Relaxed crystal structures

ZrNi2B2C (I4/mmm), relaxed in r2SCAN:
{"group": "I4/mmm", "cell": {"a": 3.377, "c": 10.602}, "sites": [["Zr", "2a", 0, 0, 0], ["Ni", "4d", 0, 0.5, 0.25], ["B", "4e", 0, 0, 0.3595], ["C", "2b", 0, 0, 0.5]]}

ZrNi2B2C (P4/nmm), relaxed in r2SCAN:
{"group": "P4/nmm", "origin": 2, "cell": {"a": 3.377, "c": 10.652}, "sites": [["Zr", "2c", 0.25, 0.25, 0.2251], ["Ni", "2a", 0.75, 0.25, 0], ["Ni", "2b", 0.75, 0.25, 0.5], ["B", "2c", 0.25, 0.25, 0.607], ["B", "2c", 0.25, 0.25, 0.8878], ["C", "2c", 0.25, 0.25, 0.7454]]}

ScZrNi4B4C2 (P4/mmm), relaxed in r2SCAN:
{"group": "P4/mmm", "cell": {"a": 3.371, "c": 10.606}, "sites": [["Sc", "1a", 0, 0, 0], ["Zr", "1d", 0.5, 0.5, 0.5], ["Ni", "4i", 0, 0.5, 0.2505], ["B", "2g", 0, 0, 0.3597], ["B", "2h", 0.5, 0.5, 0.1394], ["C", "1b", 0, 0, 0.5], ["C", "1c", 0.5, 0.5, 0]]}

ScZrNi4B4C2 (P4mm), relaxed in r2SCAN:
{"group": "P4mm", "cell": {"a": 3.37, "c": 10.637}, "sites": [["Sc", "1a", 0, 0, 0.012], ["Zr", "1b", 0.5, 0.5, 0.4782], ["Ni", "2c", 0.5, 0, 0.2492], ["Ni", "2c", 0.5, 0, 0.749], ["B", "1a", 0, 0, 0.3609], ["B", "1a", 0, 0, 0.6419], ["B", "1b", 0.5, 0.5, 0.1359], ["B", "1b", 0.5, 0.5, 0.8579], ["C", "1a", 0, 0, 0.503], ["C", "1b", 0.5, 0.5, 0.996]]}

ZrNi2BeBC (I4mm), relaxed in r2SCAN:
{"group": "I4mm", "cell": {"a": 3.363, "c": 11.302}, "sites": [["Zr", "2a", 0, 0, 0.995], ["Ni", "4b", 0, 0.5, 0.2676], ["B", "2a", 0, 0, 0.3662], ["C", "2a", 0, 0, 0.5005], ["Be", "2a", 0, 0, 0.6467]]}

LuScNi4B4C2 (P4/mmm), relaxed in r2SCAN:
{"group": "P4/mmm", "cell": {"a": 3.402, "c": 10.581}, "sites": [["Sc", "1a", 0, 0, 0], ["Lu", "1d", 0.5, 0.5, 0.5], ["Ni", "4i", 0, 0.5, 0.2489], ["B", "2g", 0, 0, 0.3592], ["B", "2h", 0.5, 0.5, 0.1397], ["C", "1b", 0, 0, 0.5], ["C", "1c", 0.5, 0.5, 0]]}

ScNi2B2C (Cmcm), relaxed in r2SCAN:
{"group": "Cmcm", "cell": {"a": 3.424, "b": 21.48, "c": 3.326}, "sites": [["Sc", "4c", 0, 0.8032, 0.25], ["Ni", "4c", 0, 0.073, 0.25], ["Ni", "4c", 0, 0.4239, 0.25], ["B", "4c", 0, 0.6313, 0.25], ["B", "4c", 0, 0.9783, 0.25], ["C", "4c", 0, 0.6999, 0.25]]}
